Relaxed surfaces of K2NiWP2O10 (P41212)

Miller indices refer to the conventional cell with roughly a = 9.3 Å, c = 10.8 Å. A slab's termination, or an adsorbate's site, needn't be the most stable one. Unless it was free, the lattice is the bulk crystal's, which may come from another functional.

A (001) slab with O2H added as an adsorbate (1 H, 8 K, 4 Ni, 42 O, 8 P and 4 W atoms, net moment 7 μB), relaxed in r2SCAN+U with the first 19 atoms held:
67
Lattice="9.1774 0 0 0 9.1774 0 0 0 26.1837" pbc="T T F"
O 5.082 3.992 6.353
O 6.909 6.974 6.618
O 2.392 2.377 6.701
K 4.468 7.154 7.257
O 2.844 0.05 7.678
P 2.939 1.589 7.831
K 0.733 3.943 7.809
O 7.271 4.716 7.769
P 7.564 6.327 7.783
O 9.116 6.48 7.817
W 5.581 3.671 7.952
Ni 1.25 7.977 8.013
O 4.464 2.021 8.142
O 4.772 4.85 8.949
O 6.996 6.794 9.141
O 2.193 1.97 9.172
O 6.785 2.563 9.186
O 0.321 9.151 9.216
O 2.243 6.972 9.345
K 6.505 9.16 10.014
O 9.043 2.612 10.212
O 4.515 7.49 10.346
W 1.014 1.01 10.511
P 7.54 3.002 10.487
Ni 5.829 5.856 10.518
P 3.018 7.529 10.529
O 7.426 4.484 10.728
O 2.552 9.009 10.785
K 9.121 6.506 10.901
O 6.99 2.164 11.621
O 9.116 0.421 11.789
O 2.52 6.754 11.766
O 2.006 2.113 11.944
O 4.585 5.015 11.897
O 6.763 6.73 12.135
K 4.626 2.034 12.663
O 2.005 4.372 12.897
O 6.313 9.067 12.971
Ni 7.912 1.275 13.209
P 1.569 2.89 13.212
W 3.49 5.614 13.158
P 6.138 7.589 13.218
O 0.077 2.842 13.432
O 4.624 7.246 13.415
K 7.421 4.646 13.88
O 2.389 2.378 14.402
O 2.234 6.631 14.368
O 6.632 2.232 14.464
O 4.165 4.663 14.504
O 6.772 7.156 14.595
O 8.902 0.32 14.862
O 9.154 6.66 15.404
K 3.507 8.824 15.462
P 1.509 6.292 15.732
W 8.018 8.256 15.727
Ni 3.218 3.554 15.792
O 6.366 0.189 15.891
P 6.232 1.788 15.877
O 1.584 4.773 15.943
O 4.686 2.033 16.042
K 0.277 2.484 16.691
O 2.051 7.167 16.799
O 7 2.418 16.98
H 4.29 1.956 17.356
O 8.4 8.392 17.379
O 2.73 2.902 17.669
O 3.602 2.068 18.197

A (001) slab with O2H added as an adsorbate (1 H, 8 K, 4 Ni, 42 O, 8 P and 4 W atoms, net moment 7 μB), relaxed in r2SCAN+U with the first 19 atoms held:
67
Lattice="9.1774 0 0 0 9.1774 0 0 0 26.1837" pbc="T T F"
O 5.082 3.992 6.353
O 6.909 6.974 6.618
O 2.392 2.377 6.701
K 4.468 7.154 7.257
O 2.844 0.05 7.678
P 2.939 1.589 7.831
K 0.733 3.943 7.809
O 7.271 4.716 7.769
P 7.564 6.327 7.783
O 9.116 6.48 7.817
W 5.581 3.671 7.952
Ni 1.25 7.977 8.013
O 4.464 2.021 8.142
O 4.772 4.85 8.949
O 6.996 6.794 9.141
O 2.193 1.97 9.172
O 6.785 2.563 9.186
O 0.321 9.151 9.216
O 2.243 6.972 9.345
K 6.522 9.16 10.024
O 9.025 2.605 10.22
O 4.514 7.5 10.34
W 1.016 1.015 10.506
P 7.524 2.996 10.494
Ni 5.828 5.874 10.507
P 3.017 7.532 10.534
O 7.409 4.48 10.732
O 2.551 9.013 10.786
K 9.15 6.473 10.898
O 6.965 2.173 11.642
O 9.121 0.415 11.785
O 2.543 6.767 11.789
O 1.998 2.157 11.9
O 4.615 5.038 11.882
O 6.782 6.761 12.106
K 4.554 1.802 12.802
O 2.008 4.407 12.878
O 6.363 9.057 13.033
Ni 7.951 1.253 13.194
P 1.559 2.923 13.175
W 3.525 5.595 13.166
P 6.177 7.574 13.234
O 0.06 2.883 13.376
O 4.671 7.227 13.448
K 7.215 4.546 13.613
O 2.343 2.385 14.362
O 4.231 4.573 14.441
O 2.365 6.575 14.494
O 6.829 2.188 14.582
O 6.837 7.099 14.59
O 8.973 0.239 14.811
O 0.05 6.569 15.385
O 4.598 1.762 15.713
W 8.138 8.163 15.7
P 6.118 1.652 15.827
Ni 3.348 3.409 15.75
P 1.563 6.152 15.789
O 1.62 4.628 15.912
O 6.475 0.118 15.954
K 3.911 8.343 16.044
K 0.062 2.569 16.329
O 2.015 6.955 16.948
O 6.631 2.404 17.062
O 8.525 8.327 17.348
O 3.92 4.114 17.509
H 5.773 3.178 17.553
O 5.089 3.954 18.088

A (001) slab with OH added as an adsorbate (1 H, 8 K, 4 Ni, 41 O, 8 P and 4 W atoms, net moment 7 μB), relaxed in r2SCAN+U with the first 19 atoms held:
66
Lattice="9.1774 0 0 0 9.1774 0 0 0 26.1837" pbc="T T F"
O 5.082 3.992 6.353
O 6.909 6.974 6.618
O 2.392 2.377 6.701
K 4.468 7.154 7.257
O 2.844 0.05 7.678
P 2.939 1.589 7.831
K 0.733 3.943 7.809
O 7.271 4.716 7.769
P 7.564 6.327 7.783
O 9.116 6.48 7.817
W 5.581 3.671 7.952
Ni 1.25 7.977 8.013
O 4.464 2.021 8.142
O 4.772 4.85 8.949
O 6.996 6.794 9.141
O 2.193 1.97 9.172
O 6.785 2.563 9.186
O 0.321 9.151 9.216
O 2.243 6.972 9.345
K 6.503 9.165 10.013
O 9.03 2.61 10.212
O 4.51 7.493 10.349
W 1.012 1.018 10.503
P 7.529 3 10.491
Ni 5.829 5.861 10.506
P 3.013 7.531 10.539
O 7.417 4.484 10.726
O 2.549 9.013 10.79
K 9.14 6.482 10.898
O 6.968 2.172 11.629
O 9.116 0.427 11.781
O 2.539 6.77 11.802
O 1.995 2.171 11.894
O 4.596 5.034 11.895
O 6.781 6.729 12.092
K 4.566 1.8 12.754
O 2.021 4.401 12.932
O 6.329 9.054 12.944
Ni 7.907 1.246 13.186
P 1.563 2.914 13.18
W 3.536 5.623 13.181
P 6.205 7.578 13.208
O 0.072 2.863 13.415
O 4.697 7.212 13.47
K 7.27 4.568 13.746
O 2.367 2.339 14.35
O 6.671 2.175 14.463
O 4.258 4.616 14.472
O 2.358 6.584 14.536
O 6.918 7.161 14.539
O 8.849 0.137 14.683
O 0.111 6.602 15.627
Ni 3.362 3.39 15.654
W 8.111 8.193 15.82
P 6.207 1.794 15.884
O 4.654 1.902 15.947
P 1.644 6.161 15.875
O 6.536 0.207 16.007
O 1.732 4.618 15.99
K 4.116 8.322 16.186
K 0.231 2.424 16.4
O 6.928 2.543 16.949
O 2.201 6.903 17.033
O 8.913 8.781 17.305
O 7.167 7.253 17.437
H 7.747 6.671 17.947

A (001) slab with OH added as an adsorbate (1 H, 8 K, 4 Ni, 41 O, 8 P and 4 W atoms, net moment 7 μB), relaxed in r2SCAN+U with the first 19 atoms held:
66
Lattice="9.1774 0 0 0 9.1774 0 0 0 26.1837" pbc="T T F"
O 5.082 3.992 6.353
O 6.909 6.974 6.618
O 2.392 2.377 6.701
K 4.468 7.154 7.257
O 2.844 0.05 7.678
P 2.939 1.589 7.831
K 0.733 3.943 7.809
O 7.271 4.716 7.769
P 7.564 6.327 7.783
O 9.116 6.48 7.817
W 5.581 3.671 7.952
Ni 1.25 7.977 8.013
O 4.464 2.021 8.142
O 4.772 4.85 8.949
O 6.996 6.794 9.141
O 2.193 1.97 9.172
O 6.785 2.563 9.186
O 0.321 9.151 9.216
O 2.243 6.972 9.345
K 6.513 9.161 9.972
O 9.047 2.622 10.179
O 4.511 7.506 10.333
W 1.018 1.027 10.499
P 7.551 3.006 10.476
Ni 5.85 5.862 10.513
P 3.017 7.534 10.534
O 7.419 4.48 10.704
O 2.534 9.016 10.793
K 9.168 6.398 10.956
O 7.013 2.155 11.616
O 9.069 0.485 11.782
O 4.59 5.014 11.836
O 2.544 6.778 11.792
O 1.972 2.182 11.881
O 6.828 6.693 12.089
K 4.542 1.829 12.651
O 6.31 9.058 12.777
O 2.032 4.424 12.911
Ni 7.876 1.226 13.122
W 3.586 5.638 13.147
P 1.563 2.949 13.173
P 6.245 7.595 13.161
O 0.074 2.886 13.414
O 4.724 7.212 13.391
O 6.67 2.129 14.274
O 2.386 2.372 14.331
O 4.316 4.639 14.439
K 7.515 4.72 14.426
O 8.665 0.194 14.531
O 2.429 6.6 14.509
O 6.904 7.308 14.517
Ni 3.379 3.452 15.618
O 0.217 6.69 15.61
P 6.267 1.903 15.787
O 4.732 2.038 15.895
P 1.735 6.203 15.856
W 8.239 8.259 15.91
O 1.76 4.653 15.963
O 6.636 0.441 16.16
K 4.487 8.064 16.221
K 0.389 2.327 16.376
O 7.03 2.948 16.557
O 2.341 6.903 17.013
O 7.04 7.213 17.06
O 0 8.971 17.156
H 7.331 7.208 17.978

A (001) slab with OH added as an adsorbate (1 H, 8 K, 4 Ni, 41 O, 8 P and 4 W atoms, net moment 7.1 μB), relaxed in r2SCAN+U with the first 19 atoms held:
66
Lattice="9.1774 0 0 0 9.1774 0 0 0 26.1837" pbc="T T F"
O 5.082 3.992 6.353
O 6.909 6.974 6.618
O 2.392 2.377 6.701
K 4.468 7.154 7.257
O 2.844 0.05 7.678
P 2.939 1.589 7.831
K 0.733 3.943 7.809
O 7.271 4.716 7.769
P 7.564 6.327 7.783
O 9.116 6.48 7.817
W 5.581 3.671 7.952
Ni 1.25 7.977 8.013
O 4.464 2.021 8.142
O 4.772 4.85 8.949
O 6.996 6.794 9.141
O 2.193 1.97 9.172
O 6.785 2.563 9.186
O 0.321 9.151 9.216
O 2.243 6.972 9.345
K 6.518 9.16 10.017
O 9.033 2.612 10.205
O 4.509 7.489 10.351
W 1.006 1.019 10.506
P 7.534 3.006 10.491
Ni 5.841 5.862 10.526
P 3.012 7.532 10.54
O 7.421 4.489 10.714
O 2.55 9.017 10.79
K 9.142 6.471 10.938
O 6.984 2.17 11.626
O 9.108 0.418 11.775
O 2.528 6.77 11.798
O 1.966 2.177 11.893
O 4.58 5.01 11.871
O 6.794 6.735 12.12
K 4.531 1.866 12.547
O 2.001 4.407 12.934
O 6.259 9.081 12.883
Ni 7.879 1.186 13.182
P 1.562 2.919 13.192
W 3.548 5.629 13.164
P 6.198 7.604 13.218
O 4.676 7.207 13.424
O 0.077 2.829 13.471
K 7.444 4.697 14.126
O 2.417 2.348 14.331
O 6.58 2.157 14.422
O 4.275 4.627 14.463
O 2.371 6.557 14.547
O 6.845 7.272 14.57
O 8.647 0.091 14.677
Ni 3.334 3.45 15.657
O 0.17 6.606 15.691
P 6.148 1.844 15.887
P 1.699 6.137 15.898
O 1.714 4.589 15.987
W 8.208 8.149 16.006
O 4.647 2.037 16.097
O 6.552 0.429 16.293
K 0.388 2.168 16.305
K 4.467 7.937 16.261
O 6.999 2.954 16.539
O 2.311 6.829 17.056
O 6.927 7.127 17.105
O 9.069 8.867 17.305
H 7.181 7.133 18.034

A (001) slab with OH added as an adsorbate (1 H, 8 K, 4 Ni, 41 O, 8 P and 4 W atoms, net moment 9 μB), relaxed in r2SCAN+U with the first 19 atoms held:
66
Lattice="9.1774 0 0 0 9.1774 0 0 0 26.1837" pbc="T T F"
O 5.082 3.992 6.353
O 6.909 6.974 6.618
O 2.392 2.377 6.701
K 4.468 7.154 7.257
O 2.844 0.05 7.678
P 2.939 1.589 7.831
K 0.733 3.943 7.809
O 7.271 4.716 7.769
P 7.564 6.327 7.783
O 9.116 6.48 7.817
W 5.581 3.671 7.952
Ni 1.25 7.977 8.013
O 4.464 2.021 8.142
O 4.772 4.85 8.949
O 6.996 6.794 9.141
O 2.193 1.97 9.172
O 6.785 2.563 9.186
O 0.321 9.151 9.216
O 2.243 6.972 9.345
K 6.535 9.158 10.026
O 9.034 2.614 10.2
O 4.51 7.491 10.35
W 1.003 1.02 10.507
P 7.536 3.011 10.488
Ni 5.841 5.859 10.529
P 3.012 7.534 10.539
O 7.426 4.495 10.698
O 2.551 9.019 10.79
K 9.146 6.466 10.956
O 6.989 2.183 11.628
O 9.105 0.423 11.776
O 2.528 6.771 11.797
O 1.959 2.179 11.9
O 4.574 5.007 11.871
O 6.794 6.714 12.124
K 4.522 1.842 12.507
O 2.002 4.409 12.941
O 6.271 9.071 12.859
Ni 7.879 1.21 13.197
P 1.565 2.922 13.202
W 3.548 5.634 13.165
P 6.202 7.6 13.21
O 4.676 7.212 13.417
O 0.082 2.832 13.491
K 7.441 4.696 14.207
O 2.43 2.354 14.337
O 6.525 2.128 14.391
O 4.278 4.648 14.472
O 2.363 6.567 14.54
O 6.842 7.277 14.567
O 8.643 0.106 14.688
Ni 3.337 3.469 15.662
O 0.162 6.614 15.69
P 6.158 1.85 15.88
P 1.692 6.151 15.893
O 1.713 4.602 15.988
W 8.195 8.159 16.01
O 4.665 2.079 16.122
K 4.463 7.94 16.249
O 6.541 0.425 16.288
K 0.423 2.157 16.341
O 7.05 2.929 16.513
O 2.306 6.847 17.048
O 6.919 7.122 17.102
O 9.056 8.865 17.315
H 7.167 7.13 18.031

A (001) slab with O added as an adsorbate (8 K, 4 Ni, 41 O, 8 P and 4 W atoms, net moment 10 μB), relaxed in r2SCAN+U with the first 19 atoms held:
65
Lattice="9.1774 0 0 0 9.1774 0 0 0 26.1837" pbc="T T F"
O 5.082 3.992 6.353
O 6.909 6.974 6.618
O 2.392 2.377 6.701
K 4.468 7.154 7.257
O 2.844 0.05 7.678
P 2.939 1.589 7.831
K 0.733 3.943 7.809
O 7.271 4.716 7.769
P 7.564 6.327 7.783
O 9.116 6.48 7.817
W 5.581 3.671 7.952
Ni 1.25 7.977 8.013
O 4.464 2.021 8.142
O 4.772 4.85 8.949
O 6.996 6.794 9.141
O 2.193 1.97 9.172
O 6.785 2.563 9.186
O 0.321 9.151 9.216
O 2.243 6.972 9.345
K 6.536 9.156 10.031
O 9.036 2.616 10.201
O 4.509 7.494 10.348
W 1.002 1.019 10.508
P 7.536 3.01 10.488
Ni 5.837 5.86 10.521
P 3.012 7.534 10.54
O 7.423 4.494 10.702
O 2.548 9.018 10.791
K 9.148 6.461 10.954
O 6.991 2.176 11.625
O 9.102 0.422 11.776
O 2.533 6.772 11.799
O 1.959 2.174 11.907
O 4.578 5.015 11.869
O 6.788 6.739 12.1
K 4.526 1.866 12.509
O 2.004 4.405 12.944
O 6.263 9.081 12.882
Ni 7.886 1.217 13.202
P 1.561 2.918 13.207
W 3.549 5.627 13.169
P 6.195 7.605 13.2
O 4.684 7.207 13.435
O 0.076 2.838 13.486
K 7.461 4.695 14.211
O 2.416 2.352 14.349
O 6.527 2.15 14.377
O 4.281 4.626 14.461
O 2.38 6.566 14.543
O 6.886 7.259 14.535
O 8.678 0.13 14.698
Ni 3.335 3.469 15.667
O 0.177 6.617 15.678
P 6.158 1.862 15.863
P 1.702 6.155 15.896
O 1.723 4.607 15.996
W 8.198 8.153 15.988
O 4.659 2.068 16.101
O 6.546 0.437 16.254
K 4.359 8.122 16.288
K 0.405 2.163 16.405
O 7.036 2.946 16.506
O 6.837 7.096 16.891
O 2.306 6.861 17.049
O 8.963 8.815 17.379

A (001) slab (8 K, 4 Ni, 40 O, 8 P and 4 W atoms, net moment 8 μB), relaxed in r2SCAN+U with the first 19 atoms held:
64
Lattice="9.1774 0 0 0 9.1774 0 0 0 26.1837" pbc="T T F"
O 5.082 3.992 6.353
O 6.909 6.974 6.618
O 2.392 2.377 6.701
K 4.468 7.154 7.257
O 2.844 0.05 7.678
P 2.939 1.589 7.831
K 0.733 3.943 7.809
O 7.271 4.716 7.769
P 7.564 6.327 7.783
O 9.116 6.48 7.817
W 5.581 3.671 7.952
Ni 1.25 7.977 8.013
O 4.464 2.021 8.142
O 4.772 4.85 8.949
O 6.996 6.794 9.141
O 2.193 1.97 9.172
O 6.785 2.563 9.186
O 0.321 9.151 9.216
O 2.243 6.972 9.345
K 6.5 9.167 9.981
O 9.038 2.613 10.213
O 4.513 7.486 10.36
W 1.008 1.016 10.506
P 7.534 3 10.487
Ni 5.838 5.85 10.531
P 3.014 7.534 10.534
O 7.417 4.48 10.72
O 2.558 9.02 10.781
K 9.125 6.478 10.924
O 6.975 2.145 11.603
O 9.123 0.423 11.79
O 2.519 6.779 11.791
O 1.99 2.153 11.918
O 4.56 5.028 11.885
O 6.779 6.649 12.195
K 4.579 1.876 12.62
O 2.009 4.389 12.935
O 6.357 9.023 12.947
Ni 7.891 1.279 13.183
P 1.552 2.905 13.197
W 3.503 5.631 13.166
P 6.173 7.559 13.245
O 0.06 2.861 13.421
O 4.649 7.243 13.445
K 7.426 4.626 14.111
O 6.553 2.195 14.378
O 2.364 2.352 14.377
O 4.234 4.689 14.497
O 2.268 6.609 14.453
O 6.805 7.176 14.643
O 8.926 0.298 14.796
O 0.024 6.641 15.528
Ni 3.322 3.472 15.661
P 6.175 1.847 15.83
P 1.563 6.23 15.813
W 8.071 8.293 15.752
K 3.765 8.641 15.768
O 6.433 0.245 15.94
O 4.638 2.028 16.005
O 1.668 4.69 15.982
K 0.312 2.395 16.658
O 7.002 2.587 16.826
O 2.124 7.043 16.919
O 8.538 8.546 17.375

A (001) slab with O2H added as an adsorbate (1 H, 8 K, 4 Ni, 42 O, 8 P and 4 W atoms, net moment 9 μB), relaxed in r2SCAN+U with the first 19 atoms held:
67
Lattice="9.1774 0 0 0 9.1774 0 0 0 26.1837" pbc="T T F"
O 5.082 3.992 6.353
O 6.909 6.974 6.618
O 2.392 2.377 6.701
K 4.468 7.154 7.257
O 2.844 0.05 7.678
P 2.939 1.589 7.831
K 0.733 3.943 7.809
O 7.271 4.716 7.769
P 7.564 6.327 7.783
O 9.116 6.48 7.817
W 5.581 3.671 7.952
Ni 1.25 7.977 8.013
O 4.464 2.021 8.142
O 4.772 4.85 8.949
O 6.996 6.794 9.141
O 2.193 1.97 9.172
O 6.785 2.563 9.186
O 0.321 9.151 9.216
O 2.243 6.972 9.345
K 6.507 9.166 10.032
O 9.033 2.613 10.211
O 4.51 7.496 10.345
W 1.009 1.016 10.506
P 7.534 3.008 10.488
Ni 5.834 5.873 10.504
P 3.014 7.528 10.537
O 7.426 4.495 10.714
O 2.54 9.005 10.798
K 9.14 6.506 10.89
O 6.977 2.196 11.641
O 9.106 0.431 11.781
O 2.542 6.751 11.791
O 2 2.152 11.905
O 4.619 5.025 11.888
O 6.786 6.779 12.082
K 4.598 1.908 12.758
O 2.035 4.385 12.926
O 6.294 9.093 12.954
Ni 7.901 1.241 13.209
P 1.568 2.905 13.186
W 3.548 5.618 13.167
P 6.196 7.61 13.209
O 0.078 2.853 13.422
O 4.685 7.219 13.438
K 7.272 4.582 13.643
O 2.37 2.335 14.363
O 4.269 4.612 14.464
O 2.369 6.57 14.507
O 6.88 7.203 14.544
O 6.724 2.188 14.554
O 8.844 0.141 14.749
O 0.156 6.643 15.599
Ni 3.34 3.422 15.66
P 6.18 1.794 15.939
P 1.669 6.169 15.863
W 8.134 8.175 15.866
K 3.948 8.479 15.931
O 4.633 1.937 15.955
O 1.724 4.625 15.985
O 6.494 0.234 16.121
K 0.21 2.373 16.37
O 7.237 5.061 16.438
H 6.885 4.207 16.931
O 6.832 2.631 17.024
O 2.263 6.913 16.998
O 7.02 6.182 17.098
O 8.747 8.658 17.389

A (001) slab with O2H added as an adsorbate (1 H, 8 K, 4 Ni, 42 O, 8 P and 4 W atoms, net moment 9 μB), relaxed in r2SCAN+U with the first 19 atoms held:
67
Lattice="9.1774 0 0 0 9.1774 0 0 0 26.1837" pbc="T T F"
O 5.082 3.992 6.353
O 6.909 6.974 6.618
O 2.392 2.377 6.701
K 4.468 7.154 7.257
O 2.844 0.05 7.678
P 2.939 1.589 7.831
K 0.733 3.943 7.809
O 7.271 4.716 7.769
P 7.564 6.327 7.783
O 9.116 6.48 7.817
W 5.581 3.671 7.952
Ni 1.25 7.977 8.013
O 4.464 2.021 8.142
O 4.772 4.85 8.949
O 6.996 6.794 9.141
O 2.193 1.97 9.172
O 6.785 2.563 9.186
O 0.321 9.151 9.216
O 2.243 6.972 9.345
K 6.517 9.158 10.04
O 9.04 2.619 10.208
O 4.511 7.495 10.342
W 1.006 1.017 10.506
P 7.538 3.012 10.483
Ni 5.83 5.868 10.508
P 3.015 7.531 10.534
O 7.426 4.496 10.712
O 2.541 9.007 10.794
K 9.136 6.504 10.896
O 6.986 2.194 11.63
O 9.098 0.433 11.775
O 2.549 6.762 11.796
O 1.999 2.131 11.923
O 4.606 5.017 11.908
O 6.772 6.764 12.077
K 4.621 1.996 12.677
O 2.054 4.364 12.935
O 6.285 9.083 12.948
Ni 7.888 1.254 13.201
P 1.572 2.893 13.201
W 3.54 5.632 13.182
P 6.216 7.6 13.218
O 0.084 2.856 13.439
O 4.701 7.206 13.475
K 7.315 4.603 13.769
O 2.381 2.324 14.382
O 6.66 2.203 14.49
O 4.247 4.668 14.513
O 2.255 6.572 14.461
O 6.963 7.195 14.516
O 8.844 0.184 14.71
K 3.58 8.808 15.482
Ni 3.34 3.44 15.677
O 0.134 6.672 15.776
P 6.191 1.824 15.911
P 1.67 6.204 15.882
W 8.112 8.289 15.882
O 6.463 0.226 16.013
O 4.642 1.992 15.981
O 1.732 4.663 16.039
K 0.22 2.441 16.505
O 2.415 6.962 16.929
O 5.42 6.974 16.928
O 6.922 2.555 16.982
O 6.695 6.922 17.268
O 8.782 8.861 17.357
H 4.93 6.461 17.607

A (001) slab with O2H added as an adsorbate (1 H, 8 K, 4 Ni, 42 O, 8 P and 4 W atoms, net moment 9 μB), relaxed in r2SCAN+U with the first 19 atoms held:
67
Lattice="9.1774 0 0 0 9.1774 0 0 0 26.1837" pbc="T T F"
O 5.082 3.992 6.353
O 6.909 6.974 6.618
O 2.392 2.377 6.701
K 4.468 7.154 7.257
O 2.844 0.05 7.678
P 2.939 1.589 7.831
K 0.733 3.943 7.809
O 7.271 4.716 7.769
P 7.564 6.327 7.783
O 9.116 6.48 7.817
W 5.581 3.671 7.952
Ni 1.25 7.977 8.013
O 4.464 2.021 8.142
O 4.772 4.85 8.949
O 6.996 6.794 9.141
O 2.193 1.97 9.172
O 6.785 2.563 9.186
O 0.321 9.151 9.216
O 2.243 6.972 9.345
K 6.518 9.156 10.042
O 9.042 2.62 10.206
O 4.511 7.495 10.341
W 1.005 1.017 10.507
P 7.54 3.01 10.483
Ni 5.829 5.867 10.508
P 3.016 7.533 10.533
O 7.424 4.493 10.717
O 2.544 9.01 10.792
K 9.134 6.5 10.9
O 6.99 2.183 11.624
O 9.102 0.431 11.78
O 2.546 6.767 11.796
O 1.996 2.128 11.93
O 4.598 5.014 11.905
O 6.77 6.765 12.07
K 4.625 2.038 12.63
O 2.047 4.365 12.933
O 6.278 9.085 12.945
Ni 7.881 1.255 13.211
P 1.566 2.895 13.204
W 3.536 5.635 13.18
P 6.217 7.601 13.213
O 0.077 2.856 13.44
O 4.704 7.204 13.475
K 7.33 4.613 13.809
O 2.373 2.33 14.387
O 2.236 6.572 14.446
O 6.618 2.212 14.462
O 4.236 4.67 14.511
O 6.981 7.196 14.501
O 8.837 0.201 14.755
K 3.455 8.903 15.322
Ni 3.332 3.453 15.686
O 0.145 6.698 15.809
P 6.174 1.839 15.892
P 1.676 6.222 15.882
W 8.076 8.295 15.903
O 6.442 0.244 15.991
O 4.627 2.009 15.988
O 1.735 4.683 16.057
K 0.228 2.44 16.586
O 5.289 6.965 16.669
O 6.928 2.572 16.946
O 2.465 6.987 16.899
H 4.618 6.69 17.339
O 6.467 7.046 17.259
O 8.712 8.848 17.398
